Relaxed surfaces of AgIn2AsS2 (Cc)

Miller indices refer to the conventional cell with roughly a = 7.2 Å, b = 12.5 Å, c = 7.2 Å, beta = 109.5°. A slab's termination, or an adsorbate's site, needn't be the most stable one. Unless it was free, the lattice is the bulk crystal's, which may come from another functional.

A (101) slab (10 Ag, 10 As, 20 In and 20 S atoms), relaxed in r2SCAN+rVV10 with the first 12 atoms held:
60
Lattice="11.6424 0 0 0 12.5633 0 0 0 22.9687" pbc="T T F"
In -0.001 3.11 11.403
In 5.82 3.171 11.403
In 5.919 7.28 11.393
S 4.398 9.372 11.403
S 10.219 9.473 11.403
In 0.098 11.565 11.393
As 10.14 1.04 11.509
S 4.468 1.089 11.466
As 4.318 5.241 11.509
S 10.289 5.193 11.466
Ag 0.007 7.336 11.576
Ag 5.828 11.509 11.576
As 4.126 1.022 6.618
As 9.947 5.259 6.618
S 10.226 1.142 7.291
S 4.405 5.14 7.291
S 4.324 9.448 7.281
S 10.145 9.397 7.281
In 11.248 7.2 7.639
In 5.427 11.645 7.639
In 5.386 2.917 7.706
In 11.207 3.364 7.706
Ag 5.487 7.333 7.906
Ag 11.308 11.512 7.906
Ag 3.373 1.044 9.116
Ag 9.194 5.238 9.116
In 8.775 0.997 9.289
S 1.49 3.149 9.341
S 7.311 3.133 9.341
In 2.954 5.284 9.289
In 2.89 9.438 9.279
In 8.712 9.407 9.279
As 1.412 7.342 9.441
S 7.48 7.253 9.415
As 7.233 11.503 9.441
S 1.659 11.592 9.415
In 2.947 0.994 13.491
S 1.513 3.147 13.471
S 7.334 3.134 13.471
In 8.769 5.288 13.491
S 1.737 7.226 13.545
In 2.936 9.421 13.5
In 8.758 9.424 13.5
S 7.558 11.619 13.545
As 7.228 7.364 13.604
As 1.406 11.481 13.604
Ag 9.234 1.085 13.902
Ag 3.413 5.196 13.902
In 11.369 7.268 14.908
In 5.548 11.576 14.908
In 11.252 3.059 15.129
In 5.431 3.222 15.129
Ag 5.329 7.122 15.278
Ag 11.15 11.723 15.278
S 10.256 9.369 15.476
S 4.435 9.476 15.476
As 4.241 1.038 15.807
As 10.062 5.243 15.807
S 10.203 1.196 16.194
S 4.382 5.086 16.194

A (010) slab (4 Ag, 4 As, 8 In and 8 S atoms), relaxed in r2SCAN+rVV10:
24
Lattice="7.1482 0 0 -2.281 6.8289 0 0 0 24.967" pbc="T T F"
As -0.102 2.668 6.818
S 2.497 5.891 7.331
In 6.852 0.302 7.704
Ag 2.078 3.393 7.819
In -0.961 3.335 9.161
S -1.05 5.921 9.324
S 3.735 2.461 9.438
In 1.37 6.727 9.369
S 0.064 2.624 11.337
As 2.642 5.919 11.439
Ag 0.13 0.101 11.503
In 2.445 3.348 11.488
As 3.782 2.504 13.528
Ag -1.01 3.515 13.464
In 1.305 6.763 13.479
S -1.077 6.039 13.63
S 2.594 5.875 15.529
S 0.091 2.506 15.643
In 2.511 3.312 15.598
In -2.101 6.749 15.806
Ag 0.937 6.808 17.148
In 5.712 3.717 17.263
S 3.638 2.476 17.636
As -1.242 6.083 18.149

A (101) slab (10 Ag, 10 As, 20 In and 20 S atoms), relaxed in r2SCAN+rVV10 with the first 24 atoms held:
60
Lattice="11.6424 0 0 0 12.5633 0 0 0 24.8821" pbc="T T F"
In 8.814 0.998 11.21
S 7.293 3.09 11.22
S 1.471 3.191 11.22
In 2.993 5.284 11.21
In 2.894 9.392 11.22
In 8.715 9.453 11.22
As 1.392 7.322 11.326
S 7.362 7.371 11.283
S 1.541 11.474 11.283
As 7.213 11.523 11.326
Ag 2.902 1.054 11.393
Ag 8.723 5.227 11.393
In -0.001 3.11 13.317
In 5.82 3.171 13.317
In 5.919 7.28 13.306
S 4.398 9.372 13.316
S 10.219 9.473 13.316
In 0.098 11.565 13.306
As 10.14 1.04 13.422
S 4.468 1.089 13.379
As 4.318 5.241 13.422
S 10.289 5.193 13.379
Ag 0.007 7.336 13.489
Ag 5.828 11.509 13.489
As 5.389 1.044 7.711
Ag 7.884 1.193 8.197
As 9.679 5.279 8.784
S 10.214 1.137 9.093
S 4.379 5.098 9.124
S 10.018 9.348 9.118
S 4.252 9.542 9.129
In 5.613 11.597 9.345
In 5.562 2.971 9.393
In 11.126 3.442 9.648
In 11.151 7.188 9.602
Ag 5.391 7.37 9.715
Ag 11.23 11.401 9.738
S 7.382 3.095 15.301
S 1.531 3.188 15.344
In 2.942 1.027 15.447
In 8.673 5.358 15.395
S 1.745 7.252 15.442
In 8.613 9.312 15.389
S 7.569 11.607 15.411
In 2.994 9.425 15.485
As 1.438 11.485 15.495
As 6.985 7.326 15.671
Ag 9.135 1.098 15.827
Ag 3.498 5.342 15.873
In 11.356 7.284 16.79
In 5.549 11.58 16.795
In 11.262 3.126 17.021
In 5.508 3.254 17.066
Ag 11.111 11.702 17.1
S 4.695 9.373 17.219
S 10.217 9.376 17.302
As 4.295 1.073 17.705
As 10.037 5.275 17.693
S 4.862 5.338 17.873
S 10.267 1.209 18.034

A (110) slab (4 Ag, 4 As, 8 In and 8 S atoms), relaxed in r2SCAN+rVV10 with the first 8 atoms held:
24
Lattice="7.2272 0 0 -1.128 7.1109 0 0 0 25.6979" pbc="T T F"
S 2.212 6.41 11.124
Ag 0.96 0.201 11.53
S 0.94 2.658 12.132
Ag 5.791 3.466 12.531
S 5.71 5.913 13.167
In 3.34 6.614 13.417
S 4.456 1.975 14.155
In 2.025 2.836 14.362
S 3.255 0.45 7.065
In 1.211 1.271 7.969
S 1.063 3.762 8.188
In 5.957 4.421 8.799
In 4.421 0.61 9.203
As 5.752 6.917 9.298
As 4.584 2.942 10.327
In 2.226 3.969 10.509
As 2.149 5.264 15.244
In -0.344 6.026 15.419
As 0.742 1.412 16.067
In 5.602 2.333 16.601
S 5.678 4.725 17.112
Ag 3.6 6.159 17.169
Ag 2.636 1.305 17.597
S 4.781 1.091 18.521

A (11-1) slab (4 Ag, 4 As, 8 In and 8 S atoms), relaxed in r2SCAN+rVV10 with the first 8 atoms held:
24
Lattice="7.2272 0 0 2.407 8.0331 0 0 0 23.7583" pbc="T T F"
In 0.854 1.842 10.68
Ag 2.099 6.036 10.788
S 4.475 5.199 11.12
As 3.301 1.217 11.277
Ag 4.495 3.107 12.542
In 5.56 6.974 12.482
S 6.875 2.201 12.94
S 7.991 6.244 12.983
In 2.432 4.757 7.295
S 5.862 6.93 7.576
S 4.471 3.045 7.705
Ag 3.538 7.264 8.078
In 4.304 0.844 8.915
In 5.811 4.782 8.978
S 6.676 0.161 9.529
As 8.204 4.105 9.502
In 6.811 0.11 14.339
In 7.871 4.054 14.327
S 2.973 3.254 14.65
As 4.432 7.304 14.863
Ag 3.716 1.001 15.515
In 4.616 4.831 15.483
S 5.953 1.329 16.445
As 6.571 3.53 16.617

A (33-1) slab (10 Ag, 10 As, 20 In and 20 S atoms), relaxed in r2SCAN+rVV10 with the first 12 atoms held:
60
Lattice="7.2272 0 0 0.1509 20.4886 0 0 0 22.8722" pbc="T T F"
In 6.954 6.834 11.342
S 4.456 2.536 11.443
In 2.025 3.42 11.39
In 4.596 10.2 11.426
S 4.619 12.78 11.393
S 2.219 16.287 11.379
S 6.989 19.702 11.421
As 2.173 5.991 11.531
As 7.028 9.406 11.524
Ag 2.239 13.761 11.518
Ag 7.07 17.176 11.526
In 4.619 20.445 11.456
As 4.685 2.662 6.689
As 7.341 19.707 6.673
S 7.128 9.355 7.09
S 4.517 12.864 7.246
S 2.268 5.943 7.355
S 2.217 16.309 7.402
In 5.015 0.293 7.556
In 2.597 3.516 7.806
Ag 5.035 10.421 7.761
In 7.145 17.483 7.785
Ag 0.054 7.017 7.903
In 2.405 13.88 7.915
Ag 5.545 3.21 9.079
Ag 0.716 20.38 9.101
In 0.841 10.045 9.184
In 5.831 13.617 9.196
S 0.925 2.522 9.331
S 3.491 19.729 9.288
S 5.683 5.849 9.442
In 3.375 6.783 9.384
S 3.344 9.379 9.374
In 3.485 17.208 9.399
As 5.827 16.179 9.535
As 0.956 12.65 9.558
S 3.328 9.378 13.441
S 0.916 12.653 13.438
S 5.686 16.077 13.426
In 0.834 0.116 13.452
S 5.69 6.039 13.479
In 5.816 13.54 13.522
In 3.321 17.168 13.47
As 0.971 2.691 13.648
In 5.711 3.376 13.583
As 3.448 19.728 13.636
Ag 3.041 6.665 13.819
Ag 0.829 10.04 13.803
In 2.438 13.825 14.936
In 7.324 17.276 14.866
In 0.114 6.963 15.047
In 4.883 10.372 15.019
Ag 4.821 0.616 15.171
Ag 2.511 4.025 15.2
S 6.988 19.582 15.422
S 4.677 2.96 15.72
As 2.274 16.256 15.745
As 4.704 12.839 15.782
S 6.84 9.248 15.909
S 2.111 6.307 16.111

A (13-3) slab (10 Ag, 10 As, 20 In and 20 S atoms), relaxed in r2SCAN+rVV10 with the first 12 atoms held:
60
Lattice="12.4268 0 0 4.1081 11.8521 0 0 0 22.8681" pbc="T T F"
S 2.51 3.612 11.441
S 6.589 3.722 11.406
In 8.668 5.088 11.399
Ag 12.945 5.246 11.395
S 6.615 9.589 11.364
In 8.601 11.083 11.448
Ag 4.636 11.183 11.402
As 10.875 3.727 11.474
In 4.56 5.151 11.504
S 10.727 9.609 11.491
As 15.007 9.643 11.467
In 12.858 11.034 11.474
S 6.794 3.66 6.827
As 14.941 9.282 6.824
As 2.453 3.565 6.949
S 10.717 9.725 6.948
S 6.611 9.486 7.32
S 10.774 3.645 7.459
In 12.932 10.592 7.649
Ag 4.643 4.583 7.705
In 8.577 4.842 7.814
In 8.655 10.711 7.837
Ag 4.354 10.662 7.851
In 12.984 4.861 7.986
In 2.504 2.196 9.138
Ag 6.651 2.63 9.085
Ag 10.849 8.426 9.113
In 14.938 8.264 9.221
S 8.632 0.641 9.343
S 0.419 0.781 9.361
As 4.743 0.851 9.401
S 4.515 6.592 9.382
As 8.835 6.798 9.431
S 12.825 6.828 9.427
In 6.581 8.056 9.353
In 10.75 2.094 9.481
S 8.645 0.734 13.415
S 0.376 0.883 13.48
S 8.661 6.601 13.489
S 12.704 6.629 13.528
As 4.585 6.784 13.516
In 14.712 8.051 13.499
As 4.697 0.752 13.557
In 2.551 2.158 13.56
Ag 6.692 8.304 13.593
In 10.607 2.325 13.664
Ag 6.713 2.419 13.676
In 10.768 8.186 13.716
In 4.489 10.621 14.736
Ag 12.435 10.674 15.022
Ag 12.553 4.67 15.072
In 4.525 4.786 15.081
In 8.761 4.758 15.214
In 8.684 10.637 15.203
S 14.841 9.642 15.444
S 2.45 3.609 15.56
S 6.456 9.665 15.757
S 6.579 3.757 15.861
As 10.669 3.324 16.065
As 10.633 9.233 16.061
